Relaxed structures: P21/c Bi2O3(010) on P3121 BaZnO2(10-10)

2 cells of Bi2O3(010) on 2 of BaZnO2(10-10), with [100] along [1-210]; the film is strained by +0.0% and −2.5% in the plane and +1.1% along its normal. The learned potential PET-MAD placed the film on the substrate, for up to three pairs of terminations. DFT then relaxed up to 6 Å on each side of the interface, with the rest of the substrate held and the rest of the film rigid, and the same atoms of each slab alone.

The interface (24 Ba, 40 Bi, 108 O and 24 Zn atoms), relaxed in r2SCAN+rVV10:
196
Lattice="5.8628 0 0 0 13.4023 0 0 0 53.76" pbc="T T F"
Ba 0.974 6.277 6.71
Ba 0.974 12.978 6.71
O 4.53 0.009 7.193
O 4.53 6.71 7.193
O 2.1 4.282 7.694
O 2.1 10.984 7.694
Ba 3.741 2.219 8.336
Zn 3.482 5.579 8.294
Ba 3.741 8.92 8.336
Zn 3.482 12.28 8.294
O 2.033 0.324 8.912
O 2.033 7.025 8.912
O 4.239 4.763 9.876
O 4.239 11.465 9.876
Ba 1.034 4.463 10.093
Ba 1.034 11.164 10.093
Zn 1.183 1.115 10.433
Zn 1.183 7.816 10.433
O 5.344 1.979 10.457
O 5.344 8.681 10.457
O 2.438 2.486 11.23
O 2.438 9.187 11.23
Zn 4.152 3.363 11.292
Zn 4.152 10.064 11.292
Ba 3.942 0.011 11.653
Ba 3.942 6.713 11.653
O 1.313 6.441 11.902
O 1.313 13.142 11.902
O 5.044 4.189 12.775
O 5.044 10.89 12.775
Ba 0.904 2.234 13.407
Zn 0.501 5.584 13.407
Ba 0.904 8.935 13.407
Zn 0.501 12.286 13.407
O 5.044 0.278 14.04
O 5.044 6.979 14.04
O 1.328 4.746 14.921
O 1.328 11.447 14.921
Ba 3.945 4.467 15.163
Ba 3.945 11.169 15.163
Zn 4.147 1.117 15.512
Zn 4.147 7.818 15.512
O 2.423 1.955 15.553
O 2.423 8.656 15.553
O 5.354 2.512 16.339
O 5.354 9.213 16.339
Zn 1.215 3.351 16.38
Zn 1.215 10.052 16.38
Ba 1.014 0 16.729
Ba 1.014 6.701 16.729
O 4.259 6.423 16.971
O 4.259 13.124 16.971
O 2.112 4.189 17.852
O 2.112 10.89 17.852
Ba 3.836 2.234 18.485
Zn 3.432 5.584 18.485
Ba 3.836 8.935 18.485
Zn 3.432 12.286 18.485
O 2.112 0.278 19.117
O 2.112 6.979 19.117
O 4.259 4.746 19.998
O 4.259 11.447 19.998
Ba 1.014 4.467 20.24
Ba 1.014 11.169 20.24
Zn 1.215 1.117 20.59
O 5.354 1.955 20.63
Zn 1.215 7.818 20.59
O 5.354 8.656 20.63
O 2.427 2.523 21.37
O 2.462 9.197 21.413
Zn 4.153 3.339 21.46
Zn 4.171 10.06 21.464
Ba 3.941 0.033 21.713
Ba 3.928 6.678 21.813
O 1.35 13.151 22.04
O 1.239 6.442 22.084
O 5.212 10.933 22.839
O 5.048 4.138 22.938
Ba 0.991 2.176 23.598
Zn 0.503 5.534 23.613
Ba 0.861 8.797 23.564
Zn 0.45 12.429 23.558
O 4.876 0.423 24.072
O 4.834 6.78 24.316
O 1.464 4.455 24.842
Ba 3.879 11.363 25.091
Ba 4.017 4.365 25.282
O 1.283 12.172 25.278
Zn 4.136 8.194 25.382
O 2.514 9.151 25.443
Zn 4.199 1.069 25.745
O 5.44 9.506 25.842
O 2.472 1.86 25.997
Zn 1.148 10.423 26.286
O 5.698 2.211 26.514
Zn 1.309 3.547 26.586
Bi 1.096 0.274 27.037
O 4.492 12.942 27.03
O 2.26 4.879 27.703
Bi 3.93 6.577 27.882
O 5.145 4.865 27.986
O 1.845 11.237 27.973
Bi 4.59 2.4 28.811
Bi 1.904 9.212 28.842
O 2.598 0.669 28.951
O 5.662 7.368 28.989
Bi 3.928 12.37 28.99
O 5.519 0.533 29.448
Bi 0.927 5.254 29.372
O 0.683 3.039 29.5
O 3.797 9.707 29.583
O 3.02 6.912 29.712
Bi 1.732 1.435 30.743
O 0.874 9.422 30.695
O 3.611 2.579 30.823
Bi 4.815 8.207 30.767
O 5.246 5.845 31.591
O 2.284 12.634 31.578
Bi 3.235 4.92 31.737
Bi 0.293 11.633 31.732
Bi 5.075 2.134 32.866
O 2.277 6.489 32.929
Bi 2.183 8.825 32.883
O 5.208 13.188 32.944
O 1.331 3.875 32.955
O 4.263 10.576 32.955
O 4.083 4.065 33.494
O 1.152 10.766 33.494
O 3.158 1.449 33.584
Bi 0.318 5.831 33.598
O 0.227 8.15 33.584
Bi 3.249 12.532 33.598
Bi 2.18 3.065 34.745
Bi 5.112 9.766 34.745
O 0.212 2.01 34.859
O 3.144 8.711 34.859
O 1.675 5.36 35.665
O 4.606 12.061 35.665
Bi 3.645 6.416 35.781
Bi 0.713 13.117 35.781
Bi 4.715 2.483 36.927
O 4.623 4.801 36.943
Bi 1.784 9.184 36.927
O 1.692 11.502 36.943
O 2.616 0.716 37.029
O 5.547 7.417 37.029
O 5.73 0.525 37.57
O 2.798 7.227 37.57
O 0.786 3.136 37.655
Bi 0.694 5.455 37.672
O 3.717 9.837 37.655
Bi 3.626 12.156 37.672
Bi 1.765 1.522 38.819
Bi 4.696 8.223 38.819
O 3.735 2.58 38.936
O 0.804 9.281 38.936
O 5.198 5.933 39.738
O 2.267 12.634 39.738
Bi 3.231 4.87 39.854
Bi 0.299 11.571 39.854
Bi 5.091 2.101 41
O 2.252 6.484 41.017
Bi 2.16 8.802 41
O 5.184 13.185 41.017
O 1.331 3.875 41.103
O 4.263 10.576 41.103
O 4.083 4.065 41.642
O 1.152 10.766 41.642
O 3.158 1.449 41.732
Bi 0.318 5.831 41.746
O 0.227 8.15 41.732
Bi 3.249 12.532 41.746
Bi 2.175 3.037 42.874
Bi 5.106 9.738 42.874
O 0.248 1.999 42.971
O 3.18 8.7 42.971
O 1.627 5.345 43.941
O 4.558 12.046 43.941
Bi 3.643 6.471 43.99
Bi 0.712 13.173 43.99
O 4.688 4.88 45.124
O 1.757 11.581 45.124
O 2.52 0.767 45.174
Bi 4.618 2.591 45.194
O 5.451 7.468 45.174
Bi 1.687 9.292 45.194
O 5.609 0.566 45.684
O 2.678 7.267 45.684
Bi 0.745 5.545 45.838
Bi 3.676 12.246 45.838
O 0.727 3.185 45.971
O 3.658 9.886 45.971
Bi 1.744 1.642 46.962
O 3.577 2.632 47.034
Bi 4.675 8.343 46.962
O 0.646 9.333 47.034

The strained slab of P21/c Bi2O3(010) alone (40 Bi and 60 O atoms), relaxed in r2SCAN+rVV10:
100
Lattice="5.8628 0 0 0 13.4023 0 0 0 33.6" pbc="T T F"
O 1.849 5.34 7.081
O 4.781 12.041 7.081
Bi 3.697 6.323 7.161
Bi 0.765 13.024 7.161
O 4.697 4.768 8.14
O 1.765 11.469 8.14
Bi 4.682 2.403 8.269
Bi 1.751 9.105 8.268
O 2.722 0.672 8.424
O 5.654 7.373 8.424
O 5.833 0.486 8.948
Bi 0.808 5.355 8.912
O 2.901 7.188 8.949
Bi 3.739 12.056 8.912
O 0.745 3.06 8.954
O 3.676 9.761 8.954
Bi 1.786 1.491 10.123
O 3.789 2.61 10.148
Bi 4.717 8.192 10.123
O 0.858 9.311 10.148
O 5.171 5.95 11.134
O 2.24 12.651 11.134
Bi 3.245 4.922 11.227
Bi 0.313 11.623 11.227
Bi 5.109 2.128 12.377
O 2.265 6.493 12.386
Bi 2.178 8.829 12.377
O 5.197 13.194 12.386
O 1.338 3.885 12.455
O 4.269 10.586 12.455
O 4.09 4.074 12.994
O 1.159 10.775 12.994
O 3.165 1.459 13.085
Bi 0.324 5.84 13.098
O 0.234 8.16 13.085
Bi 3.256 12.542 13.098
Bi 2.187 3.075 14.245
Bi 5.118 9.776 14.245
O 0.219 2.02 14.36
O 3.151 8.721 14.36
O 1.682 5.37 15.165
O 4.613 12.071 15.165
Bi 3.651 6.425 15.281
Bi 0.72 13.126 15.281
Bi 4.722 2.493 16.428
O 4.63 4.811 16.443
Bi 1.79 9.194 16.428
O 1.698 11.512 16.443
O 2.623 0.725 16.53
O 5.554 7.426 16.53
O 5.736 0.535 17.07
O 2.805 7.236 17.07
O 0.793 3.146 17.155
Bi 0.701 5.464 17.173
O 3.724 9.847 17.155
Bi 3.632 12.165 17.173
Bi 1.772 1.531 18.32
Bi 4.703 8.232 18.32
O 3.742 2.589 18.437
O 0.811 9.29 18.437
O 5.205 5.942 19.238
O 2.274 12.644 19.238
Bi 3.237 4.879 19.354
Bi 0.306 11.58 19.354
Bi 5.098 2.111 20.501
O 2.259 6.494 20.517
Bi 2.167 8.812 20.501
O 5.19 13.195 20.517
O 1.338 3.885 20.604
O 4.269 10.586 20.604
O 4.09 4.074 21.143
O 1.159 10.775 21.143
O 3.165 1.459 21.233
Bi 0.324 5.84 21.247
O 0.234 8.16 21.233
Bi 3.256 12.542 21.247
Bi 2.182 3.047 22.374
Bi 5.113 9.748 22.374
O 0.255 2.009 22.471
O 3.186 8.71 22.471
O 1.634 5.354 23.441
O 4.565 12.056 23.441
Bi 3.65 6.481 23.491
Bi 0.719 13.182 23.491
O 4.695 4.89 24.625
O 1.763 11.591 24.625
O 2.526 0.776 24.674
Bi 4.625 2.6 24.695
O 5.458 7.478 24.674
Bi 1.694 9.301 24.695
O 5.616 0.576 25.184
O 2.685 7.277 25.184
Bi 0.751 5.554 25.338
Bi 3.683 12.256 25.338
O 0.734 3.194 25.471
O 3.665 9.896 25.471
Bi 1.751 1.652 26.463
O 3.584 2.641 26.535
Bi 4.682 8.353 26.463
O 0.653 9.343 26.535

The interface (24 Ba, 40 Bi, 108 O and 24 Zn atoms), relaxed in r2SCAN+rVV10:
196
Lattice="5.8628 0 0 0 13.4023 0 0 0 53.76" pbc="T T F"
O 5.218 1.656 6.669
O 5.218 8.357 6.669
Zn 1.134 1.402 6.944
Zn 1.134 8.104 6.944
O 2.515 2.436 7.646
Zn 4.291 2.989 7.6
O 2.515 9.137 7.646
Zn 4.291 9.69 7.6
Ba 3.896 6.457 7.766
Ba 3.896 13.158 7.766
O 1.398 6.549 8.159
O 1.398 13.25 8.159
O 4.978 4.204 8.858
O 4.978 10.905 8.858
Zn 0.502 5.571 9.498
Zn 0.502 12.272 9.498
Ba 0.913 2.254 9.705
Ba 0.913 8.955 9.705
O 4.96 0.233 10.188
O 4.96 6.934 10.188
O 1.249 4.733 11.084
O 1.249 11.434 11.084
Ba 3.94 4.493 11.31
Ba 3.94 11.194 11.31
Zn 4.146 1.11 11.683
O 2.423 1.955 11.746
Zn 4.146 7.811 11.683
O 2.423 8.656 11.746
O 5.354 2.512 12.533
O 5.354 9.213 12.533
Zn 1.215 3.351 12.573
Zn 1.215 10.052 12.573
Ba 1.014 0 12.922
Ba 1.014 6.701 12.922
O 4.259 6.423 13.165
O 4.259 13.124 13.165
O 2.112 4.189 14.046
O 2.112 10.89 14.046
Ba 3.836 2.234 14.678
Zn 3.432 5.584 14.678
Ba 3.836 8.935 14.678
Zn 3.432 12.286 14.678
O 2.112 0.278 15.31
O 2.112 6.979 15.31
O 4.259 4.746 16.191
O 4.259 11.447 16.191
Ba 1.014 4.467 16.434
Ba 1.014 11.169 16.434
Zn 1.215 1.117 16.783
O 5.354 1.955 16.824
Zn 1.215 7.818 16.783
O 5.354 8.656 16.824
O 2.423 2.512 17.61
O 2.423 9.213 17.61
Zn 4.147 3.351 17.65
Zn 4.147 10.052 17.65
Ba 3.945 0 18
Ba 3.945 6.701 18
O 1.328 6.423 18.242
O 1.328 13.124 18.242
O 5.044 4.189 19.123
O 5.044 10.89 19.123
Ba 0.904 2.234 19.755
Zn 0.501 5.584 19.755
Ba 0.904 8.935 19.755
Zn 0.501 12.286 19.755
O 5.044 0.278 20.388
O 5.044 6.979 20.388
O 1.327 4.713 21.239
O 1.302 11.448 21.293
Ba 3.929 4.48 21.496
Ba 3.973 11.148 21.541
Zn 4.178 1.133 21.848
O 2.428 1.938 21.935
Zn 4.133 7.809 21.893
O 2.424 8.649 21.868
O 5.329 2.559 22.695
Zn 1.207 3.333 22.703
O 5.39 9.157 22.715
Zn 1.24 10.028 22.751
Ba 0.959 6.698 22.991
Ba 1.108 13.35 23.145
O 4.359 13.15 23.234
O 4.156 6.407 23.361
O 2.276 10.864 24.142
O 2.035 4.112 24.231
Ba 3.841 2.305 24.795
Zn 3.772 12.243 24.796
Zn 3.241 5.612 24.873
Ba 3.881 8.926 24.961
O 1.813 6.885 25.414
O 2.457 0.188 25.538
O 4.838 11.145 25.879
O 4.096 4.687 26.313
Ba 0.701 4.207 26.523
Ba 1.334 11.284 26.512
Bi 0.884 7.702 27.192
O 5.09 1.772 27.31
O 2.552 8.965 27.44
Bi 3.258 0.536 27.7
O 2.099 2.297 27.955
O 1.642 6.218 28.385
Bi 3.433 4.73 28.463
O 4.6 6.562 28.795
O 5.425 9.265 28.832
O 1.409 13.12 28.982
O 5.583 4.044 29.095
Bi 5.15 11.512 29.09
Bi 0.321 1.808 29.177
Bi 3.556 8.536 29.423
O 3.287 10.818 29.798
O 4.187 0.146 29.885
Bi 5.553 5.728 30.535
O 3.634 4.947 30.885
O 0.35 11.315 30.898
Bi 2.326 12.584 30.869
O 1.927 1.434 31.597
O 4.894 8.008 31.587
Bi 0.98 9.1 31.744
Bi 3.965 2.406 31.77
Bi 2.123 5.198 32.877
O 1.972 7.515 32.933
Bi 4.968 11.888 32.908
O 4.883 0.846 32.954
O 5.832 3.427 32.983
O 2.901 10.128 32.983
O 3.08 3.238 33.522
O 0.149 9.939 33.522
Bi 0.983 1.472 33.627
O 4.005 5.853 33.612
Bi 3.915 8.173 33.627
O 1.074 12.554 33.612
Bi 4.984 4.237 34.773
Bi 2.052 10.938 34.773
O 1.089 5.292 34.888
O 4.02 11.993 34.888
O 5.489 1.942 35.693
O 2.558 8.644 35.693
Bi 3.519 0.887 35.809
Bi 0.588 7.588 35.809
O 2.541 2.501 36.971
Bi 2.449 4.819 36.956
O 5.472 9.202 36.971
Bi 5.38 11.52 36.956
O 4.548 6.587 37.058
O 1.617 13.288 37.058
O 4.366 0.076 37.598
O 1.434 6.777 37.598
Bi 0.607 1.848 37.701
O 0.515 4.166 37.683
Bi 3.538 8.549 37.701
O 3.446 10.867 37.683
Bi 5.399 5.781 38.847
Bi 2.467 12.482 38.847
O 3.429 4.723 38.965
O 0.497 11.424 38.965
O 1.966 1.369 39.766
O 4.897 8.071 39.766
Bi 3.933 2.433 39.882
Bi 1.002 9.134 39.882
O 4.912 0.818 41.045
Bi 2.072 5.201 41.029
O 1.98 7.519 41.045
Bi 5.004 11.903 41.029
O 5.832 3.427 41.132
O 2.901 10.128 41.132
O 3.08 3.238 41.671
O 0.149 9.939 41.671
Bi 0.983 1.472 41.775
O 4.005 5.853 41.761
Bi 3.915 8.173 41.775
O 1.074 12.554 41.761
Bi 4.989 4.265 42.902
Bi 2.057 10.966 42.902
O 1.053 5.303 42.999
O 3.984 12.004 42.999
Bi 3.521 0.831 44.019
O 5.537 1.958 43.969
Bi 0.589 7.532 44.019
O 2.606 8.659 43.969
O 2.476 2.422 45.153
Bi 2.546 4.712 45.223
O 4.644 6.536 45.202
O 5.407 9.123 45.153
Bi 5.477 11.413 45.223
O 1.713 13.237 45.202
O 4.486 0.035 45.712
O 1.554 6.736 45.712
Bi 0.556 1.758 45.866
Bi 3.488 8.459 45.866
O 0.574 4.118 45.999
O 3.506 10.819 45.999
Bi 5.42 5.66 46.991
Bi 2.489 12.361 46.991
O 3.587 4.671 47.062
O 0.655 11.372 47.062

The interface (24 Ba, 40 Bi, 108 O and 24 Zn atoms), relaxed in r2SCAN+rVV10:
196
Lattice="5.8628 0 0 0 13.4023 0 0 0 53.76" pbc="T T F"
Ba 0.861 4.152 6.864
O 4.23 4.737 6.904
Ba 0.861 10.853 6.864
O 4.23 11.438 6.904
O 5.412 1.936 7.563
O 5.412 8.637 7.563
Zn 1.092 1.004 7.833
Zn 1.092 7.705 7.833
Zn 4.059 3.288 8.137
Zn 4.059 9.989 8.137
O 2.418 2.29 8.321
O 2.418 8.991 8.321
Ba 3.96 6.571 8.531
Ba 3.96 13.272 8.531
O 1.3 6.035 8.643
O 1.3 12.736 8.643
O 4.948 4.135 9.778
O 4.948 10.836 9.778
Zn 0.445 5.524 10.332
Zn 0.445 12.225 10.332
Ba 0.842 2.341 10.47
Ba 0.842 9.042 10.47
O 5.129 0.277 11.024
O 5.129 6.978 11.024
O 1.328 4.746 11.878
O 1.328 11.447 11.878
Ba 3.945 4.467 12.12
Ba 3.945 11.169 12.12
Zn 4.147 1.117 12.469
O 2.423 1.955 12.51
Zn 4.147 7.818 12.469
O 2.423 8.656 12.51
O 5.354 2.512 13.296
Zn 1.215 3.351 13.337
O 5.354 9.213 13.296
Zn 1.215 10.052 13.337
Ba 1.014 0 13.686
Ba 1.014 6.701 13.686
O 4.259 6.423 13.928
O 4.259 13.124 13.928
O 2.112 4.189 14.809
O 2.112 10.89 14.809
Ba 3.836 2.234 15.442
Zn 3.432 5.584 15.442
Ba 3.836 8.935 15.442
Zn 3.432 12.286 15.442
O 2.112 0.278 16.074
O 2.112 6.979 16.074
O 4.259 4.746 16.955
O 4.259 11.447 16.955
Ba 1.014 4.467 17.197
Ba 1.014 11.169 17.197
Zn 1.215 1.117 17.547
Zn 1.215 7.818 17.547
O 5.354 1.955 17.587
O 5.354 8.656 17.587
O 2.423 2.512 18.373
Zn 4.147 3.351 18.414
O 2.423 9.213 18.373
Zn 4.147 10.052 18.414
Ba 3.945 0 18.763
Ba 3.945 6.701 18.763
O 1.328 6.423 19.006
O 1.328 13.124 19.006
O 5.044 4.189 19.887
O 5.044 10.89 19.887
Ba 0.904 2.234 20.519
Zn 0.501 5.584 20.519
Ba 0.904 8.935 20.519
Zn 0.501 12.286 20.519
O 5.056 0.264 21.153
O 5.048 6.986 21.197
O 1.321 4.726 22.039
O 1.307 11.479 22.051
Ba 3.977 4.447 22.318
Ba 3.961 11.181 22.303
O 2.522 1.871 22.617
Zn 4.039 7.847 22.602
O 2.366 8.71 22.628
Zn 4.272 1.107 22.663
O 5.502 2.479 23.451
Zn 1.356 3.302 23.492
O 5.322 9.224 23.477
Zn 1.182 10.089 23.507
Ba 0.786 6.815 23.682
Ba 1.211 13.383 23.898
O 4.092 6.49 24.078
O 4.506 13.129 24.197
O 2.626 3.949 24.767
O 2.293 10.946 24.819
Zn 2.857 5.691 25.381
Zn 3.677 12.164 25.597
Ba 4.194 2.197 25.661
Ba 3.701 8.8 25.683
O 1.82 7.12 26.033
O 2.508 0.153 26.467
O 3.695 10.95 27.214
O 0.112 3.662 27.431
Bi 1.471 11.719 27.434
Bi 4.356 5.061 27.68
O 3.231 3.32 28.079
Bi 0.645 7.609 28.536
O 0.619 9.852 28.48
Bi 3.465 0.771 28.688
O 5.532 12.542 28.837
O 2.497 5.842 28.863
O 4.338 8.162 28.898
Bi 1.409 3.757 29.134
Bi 4.538 10.524 29.201
O 2.431 12.334 29.289
O 1.577 1.516 29.399
O 5.24 5.58 29.5
Bi 3.443 6.76 30.499
O 1.431 7.84 30.524
Bi 0.502 13.384 30.613
O 4.452 1.045 30.672
O 0.003 11.102 31.409
O 3 4.54 31.465
Bi 2.007 10.131 31.55
Bi 4.929 3.477 31.568
Bi 3.078 0.673 32.693
O 0.036 5.023 32.737
Bi 0.139 7.36 32.704
O 2.974 11.721 32.716
O 0.971 2.421 32.79
O 3.902 9.122 32.79
O 4.082 2.61 33.33
O 1.151 9.311 33.33
Bi 1.985 4.376 33.433
O 2.075 6.696 33.419
Bi 4.916 11.077 33.433
O 5.007 13.397 33.419
Bi 0.122 1.611 34.58
Bi 3.054 8.312 34.58
O 2.09 0.555 34.695
O 5.021 7.257 34.695
O 0.628 3.905 35.5
O 3.559 10.606 35.5
Bi 4.521 4.961 35.616
Bi 1.589 11.662 35.616
Bi 3.45 1.028 36.763
O 3.542 3.346 36.778
Bi 0.519 7.729 36.763
O 0.611 10.048 36.778
O 2.618 5.962 36.865
O 5.55 12.663 36.865
O 5.367 5.772 37.405
O 2.436 12.473 37.405
O 1.516 1.681 37.49
Bi 1.608 4 37.508
O 4.448 8.383 37.49
Bi 4.54 10.701 37.508
Bi 0.537 0.067 38.654
Bi 3.469 6.768 38.654
O 4.43 1.125 38.772
O 1.499 7.826 38.772
O 2.967 4.478 39.573
O 0.035 11.179 39.573
Bi 4.935 3.415 39.689
Bi 2.003 10.116 39.689
Bi 3.074 0.646 40.836
Bi 0.142 7.347 40.836
O 0.971 2.421 40.938
O 0.05 5.029 40.852
O 3.902 9.122 40.938
O 2.982 11.73 40.852
O 4.082 2.61 41.478
O 1.151 9.311 41.478
Bi 1.985 4.376 41.582
O 2.075 6.696 41.568
Bi 4.916 11.077 41.582
O 5.007 13.397 41.568
Bi 0.127 1.582 42.709
Bi 3.059 8.284 42.709
O 2.054 0.545 42.806
O 4.986 7.246 42.806
O 0.676 3.89 43.776
Bi 4.522 5.017 43.826
O 3.607 10.591 43.776
Bi 1.591 11.718 43.826
Bi 3.547 1.136 45.03
O 3.477 3.425 44.96
O 2.714 6.013 45.009
Bi 0.616 7.837 45.03
O 0.546 10.127 44.96
O 5.645 12.714 45.009
O 5.487 5.813 45.519
O 2.556 12.514 45.519
Bi 1.558 4.09 45.673
Bi 4.489 10.791 45.673
O 1.575 1.73 45.806
O 4.507 8.431 45.806
Bi 0.559 0.187 46.798
Bi 3.49 6.889 46.798
O 4.588 1.177 46.87
O 1.657 7.878 46.87
